Relaxed surfaces of Sr3Mg7Ga4 (Immm)

Miller indices refer to the conventional cell with roughly a = 4.7 Å, b = 11.2 Å, c = 13.9 Å. A slab's termination, or an adsorbate's site, needn't be the most stable one. Unless it was free, the lattice is the bulk crystal's, which may come from another functional.

A (011) slab (8 Ga, 14 Mg and 6 Sr atoms), relaxed in r2SCAN with the first 11 atoms held:
28
Lattice="4.6765 0 0 2.3382 8.8728 0 0 0 31.0301" pbc="T T F"
Mg 2.338 2.444 12.237
Mg 4.676 8.013 12.888
Mg 4.676 4.708 13.54
Sr 4.676 1.437 14.633
Mg 2.338 6.606 14.741
Ga 2.338 3.787 14.784
Mg 4.676 8.273 16.246
Ga 2.338 2.214 16.856
Sr 4.676 4.768 17.162
Ga 2.338 7.322 17.467
Mg 4.676 1.263 18.077
Mg 2.338 6.014 7.82
Ga 2.338 8.707 8.424
Sr 2.339 2.294 8.57
Ga 4.677 4.782 8.82
Mg 4.677 7.65 9.294
Ga 4.676 3.333 10.932
Mg 4.676 0.5 11.065
Sr 2.338 5.696 11.143
Ga 2.342 5.716 19.532
Mg 2.34 2.911 19.608
Sr 4.678 8.089 19.668
Mg 4.679 4.775 20.77
Mg 4.678 1.622 21.407
Mg 2.342 7.184 22.111
Mg 2.34 0.189 23.012
Ga 4.68 6.25 23.133
Sr 2.34 3.955 23.345

A (011) slab (16 Ga, 28 Mg and 12 Sr atoms), relaxed in r2SCAN:
56
Lattice="9.1757 0 0 -2.3834 9.0442 0 0 0 32.4929" pbc="T T F"
Mg 4.735 3.669 8.117
Mg 1.878 2.907 8.471
Mg 0.868 7.486 8.607
Sr 7.792 2.042 9.223
Sr 6.661 6.594 9.179
Ga 1.501 0.397 9.504
Ga 0.323 4.917 9.496
Mg 4.19 1.134 9.692
Mg 3.026 5.613 9.686
Mg 3.978 8.295 11.082
Mg 5.259 3.81 11.156
Ga 7.959 4.515 11.528
Ga 6.705 9.016 11.508
Sr 1.793 2.882 11.994
Sr 0.588 7.415 12.015
Ga 4.837 1.285 12.383
Ga 3.639 5.786 12.394
Mg 7.539 1.99 12.771
Mg 6.343 6.501 12.763
Mg 0.538 0.137 14.326
Mg -0.652 4.667 14.329
Ga 3.26 0.864 14.38
Ga 2.067 5.374 14.391
Sr 4.958 3.721 14.603
Sr 3.777 8.252 14.554
Mg 1.755 2.871 15.575
Mg 0.578 7.416 15.577
Mg 6.559 6.572 16.24
Mg 7.746 2.033 16.253
Mg 4.55 1.19 16.916
Mg 3.374 5.735 16.918
Sr 1.351 0.353 17.939
Sr 0.171 4.885 17.889
Ga 3.062 3.232 18.102
Ga 1.869 7.742 18.113
Mg 5.78 3.939 18.164
Mg 4.591 8.469 18.167
Mg 7.961 2.105 19.73
Mg 6.766 6.616 19.722
Ga 1.489 2.819 20.099
Ga 0.292 7.321 20.11
Sr 4.54 1.19 20.478
Sr 3.335 5.723 20.499
Ga 6.345 4.091 20.965
Ga 5.216 8.634 20.985
Mg -0.131 4.796 21.337
Mg 1.15 0.31 21.411
Mg 2.103 2.993 22.806
Mg 0.938 7.471 22.801
Ga 4.806 3.689 22.997
Ga 3.628 8.209 22.989
Sr 7.643 2.012 23.314
Sr 6.512 6.563 23.27
Mg 4.261 1.12 23.886
Mg 3.251 5.699 24.022
Mg 0.394 4.937 24.375

A (013) slab (24 Ga, 42 Mg and 18 Sr atoms), relaxed in r2SCAN:
84
Lattice="4.6765 0 0 0 35.1577 0 0 0 28.3413" pbc="T T F"
Sr 2.338 6.149 8.035
Sr 0 23.827 8.116
Sr 0 35.06 8.064
Mg 0 3.396 8.757
Mg 2.338 9.604 8.874
Mg 2.338 21.017 8.906
Mg 0 27.27 8.963
Ga 2.338 1.974 9.152
Ga 0 8.136 9.197
Mg 0 14.702 9.194
Mg 2.338 32.163 9.248
Ga 2.338 25.819 9.279
Ga 0 19.604 9.484
Mg 2.338 12.681 9.935
Mg 0 30.283 10.109
Ga 0 5.73 10.277
Ga 2.338 34.746 10.335
Ga 0 17.243 10.408
Ga 2.338 23.436 10.373
Mg 0 10.63 10.626
Mg 2.338 28.261 10.782
Mg 2.338 15.874 10.855
Mg 2.338 4.203 10.976
Mg 0 21.916 11.08
Mg 0 33.385 11.119
Sr 0 1.6 11.646
Sr 2.338 19.162 11.702
Sr 2.338 7.762 11.85
Sr 0 25.46 11.947
Sr 0 13.866 12.514
Sr 2.338 31.415 12.727
Mg 2.338 11.277 12.777
Mg 0 28.875 12.994
Mg 0 4.969 13.062
Mg 2.338 22.615 13.107
Mg 0 17.19 13.292
Mg 2.338 34.786 13.314
Ga 0 9.831 13.357
Ga 2.338 27.464 13.549
Ga 2.338 15.786 13.852
Ga 0 33.401 13.985
Mg 2.338 2.841 14.171
Mg 0 20.42 14.171
Ga 0 7.438 14.356
Ga 2.338 25.054 14.489
Ga 2.338 13.376 14.793
Mg 2.338 6.054 15.028
Mg 0 23.649 15.049
Ga 0 31.008 14.984
Mg 2.338 18.224 15.235
Mg 0 0.713 15.279
Mg 0 11.964 15.347
Sr 2.338 9.425 15.614
Mg 2.338 29.562 15.564
Sr 0 26.974 15.827
Sr 0 15.38 16.394
Sr 2.338 33.077 16.491
Sr 2.338 21.677 16.639
Sr 0 4.082 16.695
Mg 0 7.454 17.223
Mg 0 18.924 17.262
Mg 2.338 1.478 17.366
Mg 2.338 24.965 17.486
Mg 2.338 12.578 17.559
Mg 0 30.209 17.716
Ga 0 23.597 17.933
Ga 2.338 6.094 18.006
Ga 2.338 17.404 17.968
Ga 0 35.11 18.064
Mg 0 10.557 18.232
Mg 2.338 28.159 18.406
Ga 0 21.236 18.857
Mg 2.338 8.676 19.094
Ga 2.338 15.02 19.063
Mg 0 26.137 19.148
Ga 0 32.703 19.144
Ga 2.338 3.708 19.189
Mg 0 13.569 19.378
Mg 2.338 19.823 19.435
Mg 2.338 31.236 19.467
Mg 0 2.286 19.584
Sr 0 17.012 20.226
Sr 0 5.779 20.277
Sr 2.338 34.69 20.306

A (130) slab (32 Ga, 56 Mg and 24 Sr atoms), relaxed in r2SCAN:
112
Lattice="11.3107 0 0 -4.9604 22.0709 0 0 0 26.7644" pbc="T T F"
Mg 3.707 15.128 8.127
Mg 6.118 13.197 8.39
Mg 8.659 2.131 8.479
Mg 0.214 5.841 8.635
Mg 3.158 9.505 8.648
Mg -2.234 16.89 8.645
Mg 0.715 20.594 8.63
Ga 3.526 0.095 8.911
Ga 9.518 7.592 8.93
Ga 0.965 11.05 8.891
Ga 7.087 18.685 8.879
Sr 2.678 3.196 8.999
Sr 6.302 7.735 9
Sr 0.174 14.193 8.969
Sr 3.85 18.774 8.976
Sr -2.399 10.948 9.216
Sr -4.825 21.984 9.194
Ga -0.48 3.323 9.523
Ga 5.482 10.802 9.527
Ga -2.994 14.335 9.534
Ga 3.019 21.825 9.534
Mg 3.228 12.512 9.648
Mg 6.159 16.164 9.636
Mg 5.785 1.539 9.687
Mg 8.602 5.063 9.691
Mg -1.96 19.705 10.032
Mg 0.48 8.634 10.075
Mg 0.579 17.641 10.428
Mg 3.06 6.597 10.486
Mg 5.584 4.585 10.921
Mg 3.035 15.666 10.998
Mg 6.363 19.203 11.436
Mg 2.788 0.637 11.451
Mg 8.811 8.186 11.469
Mg 0.314 11.659 11.452
Ga 0.609 2.366 11.644
Ga -1.859 13.397 11.647
Ga 4.194 20.958 11.64
Ga 6.642 9.914 11.652
Sr 8.454 2.291 12.003
Sr -0.221 5.552 11.998
Sr 3.358 10.022 12.003
Sr 5.957 13.33 11.972
Sr -2.688 16.594 11.985
Sr 0.89 21.067 11.983
Ga 4.989 2.239 12.344
Ga 2.515 13.258 12.343
Ga 5.277 16.709 12.322
Ga 7.74 5.677 12.352
Mg 2.82 3.992 12.461
Mg 5.557 7.408 12.465
Mg 0.326 15.004 12.471
Mg 3.09 18.46 12.466
Mg 0.008 0.004 13.038
Mg 8.808 11.044 13.053
Mg 0.064 9.004 13.397
Mg -2.415 20.03 13.367
Mg 2.602 6.959 13.726
Mg 0.152 17.99 13.711
Mg -0.21 2.97 14.304
Mg 5.87 10.573 14.298
Mg -2.677 14.029 14.293
Mg 3.404 21.626 14.3
Ga 6.18 1.285 14.413
Ga 8.932 4.723 14.42
Ga 3.684 12.324 14.443
Ga 6.446 15.776 14.421
Sr 2.831 1.41 14.767
Sr 5.467 4.671 14.762
Sr 8.071 7.967 14.781
Sr 0.337 12.439 14.779
Sr 3.003 15.703 14.792
Sr 5.602 19.012 14.761
Ga 2.001 4.596 15.121
Ga 4.766 8.075 15.124
Ga -0.492 15.636 15.118
Ga 2.318 19.119 15.113
Mg -0.179 6.325 15.313
Mg 2.597 9.83 15.328
Mg -2.664 17.375 15.312
Mg 0.149 20.847 15.295
Mg 8.337 2.377 15.843
Mg 5.925 13.367 15.766
Mg 10.86 0.366 16.278
Mg 8.381 11.393 16.337
Mg -0.391 9.329 16.732
Mg -2.83 20.399 16.69
Mg 5.319 1.899 17.074
Mg 8.136 5.423 17.077
Mg 2.801 12.869 17.128
Mg 5.732 16.521 17.116
Ga 3.09 3.639 17.241
Ga 5.942 7.208 17.23
Ga 0.643 14.699 17.23
Ga 3.478 18.231 17.238
Sr 0.048 18.085 17.548
Sr 2.474 7.049 17.57
Sr -0.068 3.767 17.766
Sr 5.111 10.259 17.788
Sr -2.525 14.841 17.795
Sr 2.658 21.298 17.764
Ga -0.558 21.441 17.834
Ga -0.917 6.867 17.853
Ga 1.873 10.349 17.885
Ga -3.316 17.984 17.874
Mg 2.396 1.121 18.13
Mg 8.246 8.439 18.135
Mg -0.116 12.144 18.119
Mg 5.803 19.529 18.117
Mg 5.262 4.831 18.285
Mg 2.842 15.836 18.375
Mg 5.253 13.905 18.637

A (010) slab (16 Ga, 28 Mg and 12 Sr atoms), relaxed in r2SCAN with the first 24 atoms held:
56
Lattice="9.353 0 0 0 14.1336 0 0 0 26.1306" pbc="T T F"
Sr 0 0 11.764
Sr 4.676 0 11.764
Sr 0 4.182 11.764
Sr 4.676 4.182 11.764
Mg 2.338 7.067 11.764
Mg 7.015 7.067 11.764
Sr 0 9.952 11.764
Sr 4.676 9.952 11.764
Ga 2.338 2.219 13.065
Ga 7.015 2.219 13.065
Ga 2.338 11.914 13.065
Ga 7.015 11.914 13.065
Mg 0 7.067 14.09
Mg 4.676 7.067 14.09
Mg 2.338 4.829 14.281
Mg 7.015 4.829 14.281
Mg 2.338 9.305 14.281
Mg 7.015 9.305 14.281
Mg 0 2.238 14.613
Mg 4.676 2.238 14.613
Mg 0 11.896 14.613
Mg 4.676 11.896 14.613
Mg 2.338 0 14.804
Mg 7.015 0 14.804
Ga 0 4.573 8.326
Ga 0 9.56 8.326
Mg 0 1.934 8.838
Mg 0 12.2 8.838
Mg 2.45 0 8.975
Mg 6.903 0 8.975
Mg 4.676 2.286 8.986
Mg 4.676 11.848 8.986
Mg 2.552 4.841 9.176
Mg 6.801 4.841 9.176
Mg 2.552 9.292 9.176
Mg 6.801 9.292 9.176
Mg 0 7.067 9.45
Mg 4.676 7.067 9.678
Ga 2.319 2.3 10.445
Ga 7.034 2.3 10.445
Ga 2.319 11.834 10.445
Ga 7.034 11.834 10.445
Ga 0 4.849 15.773
Ga 4.676 4.776 15.838
Ga 0 9.285 15.773
Ga 4.676 9.358 15.838
Mg 0 0 16.837
Mg 4.676 0 16.829
Sr 2.625 7.067 16.98
Sr 6.728 7.067 16.98
Sr 2.242 3.005 17.328
Sr 7.111 3.005 17.328
Sr 2.242 11.129 17.328
Sr 7.111 11.129 17.328
Ga 0 5.737 18.191
Ga 0 8.397 18.191

A (031) slab (32 Ga, 56 Mg and 24 Sr atoms), relaxed in r2SCAN:
112
Lattice="4.6765 0 0 0 43.7376 0 0 0 29.2701" pbc="T T F"
Mg 2.338 34.47 7.933
Mg 0 12.546 7.999
Sr 0 43.58 7.953
Mg 0 36.394 8.527
Mg 2.338 14.431 8.577
Ga 2.338 41.371 8.649
Sr 0 4.008 8.671
Sr 2.338 25.72 8.703
Ga 0 19.158 8.817
Mg 0 16.484 8.922
Mg 2.338 38.605 9.041
Ga 2.338 11.738 9.14
Ga 0 33.681 9.114
Ga 2.338 1.782 9.444
Ga 0 23.7 9.705
Mg 0 28.475 9.693
Sr 2.338 31.419 9.726
Mg 2.338 6.591 9.81
Sr 0 9.492 9.763
Mg 0 40.748 9.889
Mg 2.338 19.133 9.994
Ga 2.338 16.352 10.516
Ga 0 38.093 10.615
Mg 0 21.135 10.781
Mg 2.338 43.019 10.836
Mg 2.338 23.18 11.019
Mg 0 1.495 11.062
Sr 0 13.695 11.208
Sr 2.338 35.589 11.179
Mg 2.338 3.919 11.35
Mg 0 25.925 11.354
Ga 0 33.08 11.62
Ga 2.338 11.192 11.651
Mg 2.338 28.141 11.7
Mg 0 6.235 11.798
Sr 0 17.845 12.307
Mg 0 30.279 12.298
Sr 2.338 39.685 12.321
Mg 2.338 8.406 12.377
Ga 2.338 25.559 12.795
Ga 0 3.674 12.894
Ga 2.338 15.549 12.971
Ga 0 37.382 13.031
Mg 2.338 20.586 13.128
Mg 2.338 32.607 13.142
Mg 0 42.466 13.073
Mg 0 10.719 13.18
Sr 0 23.33 13.633
Sr 2.338 1.456 13.699
Ga 2.338 29.892 13.859
Ga 0 8.015 13.955
Mg 2.338 12.899 13.993
Mg 0 34.746 14.008
Mg 0 15.144 14.441
Mg 2.338 36.97 14.46
Sr 2.338 5.506 14.639
Sr 0 27.432 14.631
Mg 2.338 17.794 14.829
Mg 0 39.705 14.81
Mg 0 20.039 15.277
Ga 2.338 24.923 15.315
Mg 2.338 41.93 15.262
Ga 0 3.046 15.411
Sr 2.338 9.608 15.637
Sr 0 31.482 15.571
Mg 0 0.33 16.128
Mg 0 12.352 16.143
Mg 2.338 22.219 16.09
Mg 2.338 34.21 16.197
Ga 2.338 39.294 16.239
Ga 0 17.389 16.299
Ga 2.338 29.264 16.376
Ga 0 7.379 16.475
Mg 0 24.532 16.893
Sr 0 36.99 16.949
Mg 2.338 2.659 16.972
Sr 2.338 15.093 16.963
Mg 2.338 26.702 17.473
Mg 0 4.797 17.57
Ga 0 21.746 17.619
Ga 2.338 43.595 17.651
Mg 2.338 7.013 17.916
Mg 0 29.019 17.92
Sr 2.338 19.243 18.062
Sr 0 41.086 18.091
Mg 2.338 31.443 18.208
Mg 0 9.757 18.251
Mg 0 33.657 18.434
Mg 2.338 11.803 18.489
Ga 2.338 38.582 18.655
Ga 0 16.586 18.754
Mg 0 13.805 19.276
Mg 2.338 35.928 19.382
Sr 0 1.518 19.544
Sr 2.338 23.445 19.507
Mg 0 26.346 19.46
Mg 2.338 4.462 19.578
Ga 2.338 9.237 19.565
Ga 0 31.156 19.826
Ga 0 21.2 20.13
Mg 0 38.07 20.229
Ga 2.338 42.995 20.156
Mg 2.338 16.454 20.349
Ga 2.338 13.78 20.453
Sr 0 7.218 20.567
Sr 2.338 28.93 20.6
Ga 0 35.304 20.621
Mg 0 18.506 20.693
Mg 2.338 40.282 20.743
Mg 2.338 20.392 21.271
Sr 2.338 33.096 21.317
Mg 0 42.205 21.337

A (012) slab (16 Ga, 28 Mg and 12 Sr atoms), relaxed in r2SCAN with the first 24 atoms held:
56
Lattice="4.6765 0 0 0 25.6971 0 0 0 26.8108" pbc="T T F"
Sr 0 22.209 11.388
Mg 0 25.657 11.445
Ga 2.338 7.908 11.548
Mg 2.338 12.532 11.627
Mg 0 3.293 11.93
Sr 2.338 16.141 11.93
Mg 2.338 19.751 12.232
Ga 2.338 24.375 12.312
Mg 0 6.626 12.415
Sr 0 10.074 12.472
Ga 0 18.448 13.068
Mg 2.338 1.351 13.209
Mg 0 13.602 13.602
Ga 2.338 22.202 13.743
Sr 2.338 4.879 14.339
Mg 2.338 8.327 14.396
Ga 0 16.275 14.499
Mg 0 20.899 14.578
Mg 2.338 11.66 14.881
Sr 0 24.509 14.881
Mg 0 2.422 15.183
Ga 0 7.046 15.263
Mg 2.338 14.993 15.366
Sr 2.338 18.441 15.423
Mg 0 22.514 8.053
Ga 2.338 5.859 8.349
Sr 2.338 13.955 8.372
Mg 2.338 17.453 8.654
Ga 0 25.226 8.699
Sr 0 8.071 8.922
Mg 0 4.643 9.024
Mg 2.338 20.629 9.136
Sr 2.338 1.803 9.214
Ga 0 16.091 9.219
Mg 2.338 24.005 9.425
Mg 0 11.493 9.49
Ga 2.338 10.146 10.102
Mg 0 18.741 10.227
Ga 0 13.958 10.725
Mg 2.338 5.101 10.932
Mg 0 9.853 15.879
Ga 2.338 0.995 16.086
Mg 2.338 21.909 16.584
Ga 0 4.807 16.709
Mg 2.338 3.46 17.321
Mg 0 16.645 17.386
Sr 0 13.15 17.597
Ga 2.338 24.559 17.592
Mg 0 20.022 17.675
Mg 2.338 10.31 17.787
Sr 2.338 6.883 17.889
Ga 2.338 15.424 18.112
Mg 0 23.197 18.157
Sr 0 0.998 18.439
Ga 0 9.094 18.462
Mg 2.338 18.136 18.758
